Relaxed surfaces of Mo2O5 (C2/m)

Miller indices refer to the conventional cell with roughly a = 12.2 Å, b = 3.9 Å, c = 4.1 Å, beta = 90.3°. A slab's termination, or an adsorbate's site, needn't be the most stable one. Unless it was free, the lattice is the bulk crystal's, which may come from another functional.

A (001) slab with O2H added as an adsorbate (1 H, 16 Mo and 42 O atoms, net moment 1 μB), relaxed in r2SCAN+U with the first 20 atoms held:
59
Lattice="7.7464 0 0 0 12.099 0 0 0 22.974" pbc="T T F"
O 3.864 1.929 5.958
O 7.74 1.927 5.957
O 1.932 7.972 5.96
O 5.801 7.973 5.959
Mo 3.866 1.899 7.612
Mo 7.739 1.899 7.611
Mo 1.93 7.947 7.614
Mo 5.802 7.947 7.614
O 1.929 6.038 7.988
O 5.803 6.038 7.985
O 3.866 12.089 7.981
O 7.74 12.089 7.983
O 1.929 2.318 8.072
O 5.803 2.32 8.069
O 3.866 3.92 8.147
O 7.74 3.921 8.145
O 3.866 8.369 8.073
O 7.74 8.369 8.07
O 1.93 9.97 8.143
O 5.802 9.971 8.143
Mo 1.93 4.282 8.643
Mo 5.806 4.291 8.662
Mo 3.867 10.343 8.67
Mo 7.74 10.345 8.669
O 0.001 1.834 10.093
O 3.9 1.824 10.087
O 5.773 7.935 10.11
O 1.933 4.271 10.332
O 7.731 10.484 10.35
O 5.819 4.364 10.359
O 1.882 7.913 10.4
O 3.879 10.45 10.354
Mo 0.021 1.93 11.78
Mo 3.902 1.927 11.774
Mo 5.817 8.043 11.798
Mo 1.978 8.069 12.117
O 1.965 2.279 12.291
O 5.836 2.339 12.288
O 2.013 6.01 12.287
O 7.684 8.452 12.283
O 0.08 3.892 12.435
O 3.853 3.882 12.407
O 5.824 6.244 12.409
O 3.933 8.417 12.444
O 5.804 10.027 12.387
O 1.959 10.088 12.411
O 3.923 0.231 12.517
O 7.742 0.231 12.51
Mo 1.969 4.337 12.783
Mo 5.835 4.359 12.805
Mo 3.9 10.436 12.922
Mo 7.738 10.419 12.872
O 1.73 7.808 14.06
O 5.824 4.326 14.458
O 2.007 4.353 14.454
O 7.718 10.388 14.525
O 0.628 7.069 14.555
O 3.911 10.443 14.576
H 0.945 6.85 15.443

A (001) slab with O2H added as an adsorbate (1 H, 16 Mo and 42 O atoms, net moment 1 μB), relaxed in r2SCAN+U with the first 20 atoms held:
59
Lattice="7.7464 0 0 0 12.099 0 0 0 22.974" pbc="T T F"
O 3.864 1.929 5.958
O 7.74 1.927 5.957
O 1.932 7.972 5.96
O 5.801 7.973 5.959
Mo 3.866 1.899 7.612
Mo 7.739 1.899 7.611
Mo 1.93 7.947 7.614
Mo 5.802 7.947 7.614
O 1.929 6.038 7.988
O 5.803 6.038 7.985
O 3.866 12.089 7.981
O 7.74 12.089 7.983
O 1.929 2.318 8.072
O 5.803 2.32 8.069
O 3.866 3.92 8.147
O 7.74 3.921 8.145
O 3.866 8.369 8.073
O 7.74 8.369 8.07
O 1.93 9.97 8.143
O 5.802 9.971 8.143
Mo 1.928 4.28 8.657
Mo 5.8 4.291 8.66
Mo 3.865 10.346 8.67
Mo 7.741 10.344 8.67
O 3.84 1.826 10.091
O 7.706 1.805 10.1
O 5.826 7.91 10.072
O 1.919 4.281 10.347
O 3.857 10.488 10.349
O 5.788 4.362 10.355
O 0.01 10.446 10.354
O 2.042 7.967 10.534
Mo 3.838 1.906 11.78
Mo 7.678 1.894 11.788
Mo 5.784 8.023 11.758
Mo 1.867 7.869 12.239
O 3.915 8.429 12.226
O 1.885 2.238 12.336
O 5.755 2.301 12.294
O 1.755 6.057 12.311
O 5.812 9.984 12.337
O 7.705 3.85 12.396
O 3.803 3.874 12.403
O 5.776 6.245 12.423
O 7.718 8.37 12.36
O 3.844 0.194 12.49
O 7.689 0.189 12.525
O 1.906 9.983 12.544
Mo 1.871 4.21 12.846
Mo 5.755 4.342 12.8
Mo 3.87 10.383 12.868
Mo 7.719 10.392 12.911
O 2.687 7.779 14.059
O 1.87 4.347 14.508
O 5.769 4.324 14.455
O 4.006 10.403 14.514
O 1.39 7.507 14.61
O 7.618 10.379 14.561
H 1.459 6.561 14.831

A (001) slab (16 Mo and 40 O atoms), relaxed in r2SCAN+U with the first 20 atoms held:
56
Lattice="7.7464 0 0 0 12.099 0 0 0 22.974" pbc="T T F"
O 3.864 1.929 5.958
O 7.74 1.927 5.957
O 1.932 7.972 5.96
O 5.801 7.973 5.959
Mo 3.866 1.899 7.612
Mo 7.739 1.899 7.611
Mo 1.93 7.947 7.614
Mo 5.802 7.947 7.614
O 1.929 6.038 7.988
O 5.803 6.038 7.985
O 3.866 12.089 7.981
O 7.74 12.089 7.983
O 1.929 2.318 8.072
O 5.803 2.32 8.069
O 3.866 3.92 8.147
O 7.74 3.921 8.145
O 3.866 8.369 8.073
O 7.74 8.369 8.07
O 1.93 9.97 8.143
O 5.802 9.971 8.143
Mo 1.93 4.29 8.666
Mo 5.804 4.291 8.664
Mo 3.866 10.341 8.663
Mo 7.74 10.341 8.662
O 3.869 1.831 10.123
O 7.741 1.832 10.124
O 1.931 7.884 10.123
O 5.806 7.883 10.123
O 1.931 4.37 10.355
O 5.806 4.37 10.354
O 3.867 10.423 10.352
O 7.74 10.422 10.352
Mo 3.87 1.914 11.813
Mo 7.743 1.913 11.813
Mo 1.933 7.964 11.813
Mo 5.807 7.964 11.812
O 1.934 2.285 12.33
O 5.806 2.285 12.33
O 3.87 8.335 12.329
O 7.743 8.335 12.329
O 3.87 3.885 12.403
O 7.743 3.883 12.406
O 1.933 9.933 12.406
O 5.807 9.934 12.405
O 3.87 0.167 12.494
O 7.743 0.167 12.495
O 1.933 6.216 12.492
O 5.808 6.217 12.492
Mo 1.934 4.308 12.861
Mo 5.806 4.308 12.862
Mo 3.87 10.357 12.862
Mo 7.743 10.357 12.864
O 1.935 4.282 14.516
O 5.805 4.283 14.516
O 3.871 10.33 14.517
O 7.743 10.329 14.518
